Relaxed structures: GdSi on Si(110), with segregated Se

The contact is strained to fit the semiconductor's face, in one or more orientations, and the learned potential PET-MAD chose the terminations. DFT then relaxed each cell, with the semiconductor's middle held.

A periodic cell with two interfaces (Gd18Se2Si68), relaxed in r2SCAN:
88
Lattice="3.8464 5.4397 0 -3.8464 5.4397 0 1.896 2.7315 43.7665" pbc="T T T"
Si -1.923 2.72 0
Si 1.923 2.72 0
Si 0 4.08 0
Si 0 9.519 0
Si 0 5.44 1.923
Si -1.923 6.8 1.923
Si 1.923 6.8 1.923
Si 0 10.879 1.923
Si 0 4.08 3.846
Si -1.923 8.159 3.846
Si 1.923 8.159 3.846
Si 0 9.519 3.846
Si -1.926 6.784 5.734
Si 0.003 5.438 5.768
Si 3.838 5.437 5.768
Si 1.92 6.815 5.794
Si -1.929 8.142 7.626
Si 0.014 4.079 7.69
Si 1.918 8.18 7.738
Si -0.025 9.519 7.689
Si -1.931 6.737 9.489
Si 0.023 5.441 9.608
Si 3.808 5.441 9.608
Si 1.916 6.845 9.692
Si 1.913 2.747 11.275
Si -0.006 4.1 11.521
Si -0.015 9.541 11.521
Si 1.912 8.191 11.675
Se -1.935 6.656 13.015
Gd 1.911 5.615 13.148
Gd -0.037 2.939 14.234
Gd 0.011 8.379 14.234
Si 0.046 5.607 15.498
Si 3.773 5.607 15.499
Si 1.909 4.221 16.076
Si 1.91 9.724 16.074
Gd -1.938 7.027 17.249
Gd 1.909 7.065 17.205
Gd -0.007 4.299 18.356
Gd -0.022 9.738 18.357
Si 3.829 6.949 19.541
Si -0.012 6.952 19.543
Si 1.906 2.925 20.117
Si 1.91 8.368 20.108
Gd -1.938 5.57 21.304
Gd 1.907 5.568 21.306
Gd -0.016 2.85 22.412
Gd -0.014 8.291 22.413
Si 3.829 5.648 23.601
Si -0.014 5.653 23.612
Si 1.905 4.234 24.179
Si 1.91 9.676 24.176
Gd -1.947 7.025 25.368
Gd 1.915 7.026 25.369
Gd -0.016 4.355 26.519
Gd -0.016 9.758 26.476
Si -0.016 7.016 27.658
Si 3.83 6.953 27.659
Si 1.847 2.902 28.234
Si 1.967 8.342 28.234
Gd 1.883 5.673 29.505
Gd 1.932 11.114 29.505
Gd 3.828 8.351 30.592
Se -0.015 9.4 30.737
Si -0.019 5.487 32.077
Si -1.947 6.838 32.229
Si 1.911 6.837 32.23
Si 3.829 5.483 32.484
Si 1.873 2.736 34.148
Si 1.934 8.175 34.148
Si 3.827 9.581 34.063
Si -0.02 9.473 34.27
Si -0.022 5.472 36.022
Si 1.919 6.814 36.07
Si -0.022 10.875 36.136
Si 1.883 12.253 36.07
Si 1.893 2.729 37.995
Si 1.904 8.169 37.995
Si -0.025 9.517 38.03
Si 3.822 9.548 37.97
Si -0.027 5.451 39.92
Si 3.819 5.451 39.92
Si 1.896 6.811 39.92
Si 1.896 12.251 39.92
Si 1.896 2.731 41.843
Si 1.896 8.171 41.843
Si -0.027 9.531 41.843
Si 3.819 9.531 41.843

A periodic cell with two interfaces (Gd16Se2Si60), relaxed in r2SCAN:
78
Lattice="0 5.4397 0 -7.6929 0 0 -3.049 -0.0845 38.8246" pbc="T T T"
Si -5.77 2.72 0
Si -1.923 2.72 0
Si -3.846 4.08 0
Si 0 4.08 0
Si -7.693 0 1.923
Si -3.846 0 1.923
Si -5.77 1.36 1.923
Si -1.923 1.36 1.923
Si -5.77 2.72 3.846
Si -1.923 2.72 3.846
Si -7.693 4.08 3.846
Si -3.846 4.08 3.846
Si -5.75 1.346 5.747
Si -7.697 0.015 5.758
Si -1.943 1.361 5.779
Si -3.843 5.417 5.778
Si -5.746 2.74 7.631
Si -7.693 4.04 7.629
Si -1.935 2.74 7.698
Si -3.839 4.141 7.767
Si -5.87 1.317 9.482
Si -1.868 1.375 9.628
Si -7.728 5.298 9.583
Si -3.827 0.023 9.75
Si -6.653 2.601 11.309
Gd -1.94 4.147 11.801
Si -1.05 1.499 11.923
Gd -5.772 5.252 12.031
Si -4.525 2.534 12.431
Se -7.85 4.999 14.131
Gd -2.864 1.224 14.325
Gd -6.857 2.418 14.305
Si -4.134 3.997 14.271
Gd -1.931 4.023 16.312
Gd -5.843 5.337 16.31
Si -4.661 2.563 16.35
Si -8.547 1.424 16.548
Si -4.14 4.027 18.312
Si -7.979 5.358 18.332
Gd -3.017 1.258 18.393
Gd -6.831 2.703 18.417
Gd -1.969 3.99 20.342
Gd -5.785 -0.005 20.367
Si -8.514 1.334 20.43
Si -4.661 2.666 20.448
Si -7.948 5.274 22.22
Si -4.142 4.134 22.417
Gd -2.96 1.361 22.457
Gd -6.871 2.673 22.454
Gd -5.946 0.038 24.462
Si -4.671 2.705 24.512
Gd -1.953 4.285 24.481
Se -8.654 1.702 24.655
Si -4.288 4.168 26.359
Gd -3.038 1.452 26.769
Si -7.762 5.203 26.881
Gd -6.875 2.554 27.003
Si -2.163 4.107 27.491
Si -4.986 1.25 29.062
Si -8.782 1.413 29.228
Si -6.947 5.338 29.181
Si -2.945 -0.049 29.325
Si -4.979 2.572 31.05
Si -6.882 3.974 31.117
Si -8.817 2.671 31.185
Si -3.07 3.974 31.184
Si -4.975 1.298 33.043
Si -6.875 5.352 33.04
Si -3.067 -0.072 33.072
Si -8.814 1.261 33.063
Si -8.819 2.635 34.978
Si -4.972 2.635 34.978
Si -6.895 3.995 34.978
Si -3.049 3.995 34.978
Si -8.819 1.275 36.901
Si -4.972 1.275 36.901
Si -6.895 5.355 36.901
Si -3.049 5.355 36.901

A periodic cell with two interfaces (Gd22Se2Si96), relaxed in r2SCAN:
120
Lattice="3.8464 5.4397 0 -7.6929 5.4397 0 0.7367 -0.5508 39.6768" pbc="T T T"
Si -1.923 2.72 0
Si 1.923 2.72 0
Si -3.846 4.08 0
Si 0 4.08 0
Si -1.923 8.159 0
Si -3.846 9.519 0
Si 0 0 1.923
Si -1.923 1.36 1.923
Si -3.846 5.44 1.923
Si 0 5.44 1.923
Si -5.77 6.8 1.923
Si -1.923 6.8 1.923
Si -1.923 2.72 3.846
Si 1.923 2.72 3.846
Si -3.846 4.08 3.846
Si 0 4.08 3.846
Si -1.923 8.16 3.846
Si -3.846 9.519 3.846
Si -0.013 5.464 5.723
Si 1.928 6.783 5.74
Si -3.855 5.43 5.78
Si 3.847 5.416 5.791
Si -5.773 6.793 5.775
Si -1.942 6.815 5.79
Si -1.923 2.727 7.623
Si -0.008 4.071 7.586
Si 1.904 2.706 7.704
Si -3.858 4.064 7.707
Si -3.865 9.511 7.743
Si -1.937 8.141 7.751
Si -1.927 1.386 9.54
Si -0.013 5.413 9.486
Si -3.862 5.43 9.628
Si -5.804 6.755 9.619
Si 3.81 5.381 9.72
Si -1.932 6.804 9.72
Si 0.119 3.899 11.307
Si -2.08 2.868 11.404
Si 2.05 2.519 11.646
Si -4.046 4.223 11.662
Si -1.98 8.045 11.781
Si -3.841 9.526 11.752
Se 0.877 6.012 12.373
Gd -0.267 1.38 13.124
Gd -1.737 5.254 13.199
Gd -4.762 6.141 14.189
Gd 1.756 4.149 14.257
Gd 0.22 7.956 14.267
Si -0.886 3.357 15.383
Si -7.27 5.16 15.473
Si -2.215 6.966 15.507
Si -2.883 4.703 16.028
Si 2.257 6.513 15.965
Si -4.117 8.318 16.054
Gd 1.056 2.009 17.209
Gd -0.214 5.628 17.192
Gd -5.347 3.826 17.275
Gd -2.156 2.897 18.304
Gd 2.974 4.724 18.31
Gd -3.438 6.54 18.349
Si 0.345 3.784 19.521
Si -6.07 5.607 19.546
Si -0.938 7.409 19.528
Si -4.099 4.261 20.101
Si 1.033 6.064 20.084
Si -5.382 7.886 20.108
Gd -0.317 1.507 21.322
Gd -1.598 5.131 21.284
Gd -2.881 8.773 21.328
Gd 1.603 4.222 22.424
Gd -4.821 6.044 22.441
Gd 0.312 7.846 22.358
Si -0.917 3.357 23.589
Si -2.15 6.974 23.616
Si 0.403 -0.277 23.679
Si -2.82 4.711 24.136
Si 2.235 6.513 24.17
Si -4.148 8.318 24.262
Gd 0.902 2.087 25.394
Gd -5.253 3.722 25.383
Gd -0.274 5.534 25.461
Gd 2.926 4.856 26.526
Gd -3.296 6.429 26.453
Se -5.911 5.664 27.283
Si -1.191 2.153 27.913
Si -3.049 3.639 27.884
Si 0.612 3.723 28.016
Si -0.986 7.458 27.999
Si -5.147 7.783 28.349
Si -2.949 8.817 28.262
Si -1.148 0.863 29.949
Si -3.099 4.88 29.948
Si 0.773 4.927 30.047
Si -1.169 6.254 30.038
Si -3.103 10.3 30.128
Si -5.018 6.274 30.178
Si -1.166 2.173 31.928
Si -3.094 3.546 31.921
Si 0.757 3.54 31.967
Si -1.173 7.62 31.964
Si -3.107 8.96 32.048
Si -5.024 7.614 32.083
Si -1.186 0.832 33.883
Si -6.96 4.903 33.933
Si -3.091 4.872 33.883
Si 0.741 4.893 33.898
Si -1.177 6.258 33.894
Si -5.019 6.224 33.95
Si -1.186 2.169 35.83
Si -3.11 3.529 35.83
Si 0.737 3.529 35.83
Si -5.033 7.609 35.83
Si -1.186 7.609 35.83
Si -3.11 8.969 35.83
Si -3.11 4.889 37.754
Si 0.737 4.889 37.754
Si -5.033 6.249 37.754
Si -1.187 6.249 37.754
Si 2.66 6.249 37.754
Si -3.11 10.329 37.754
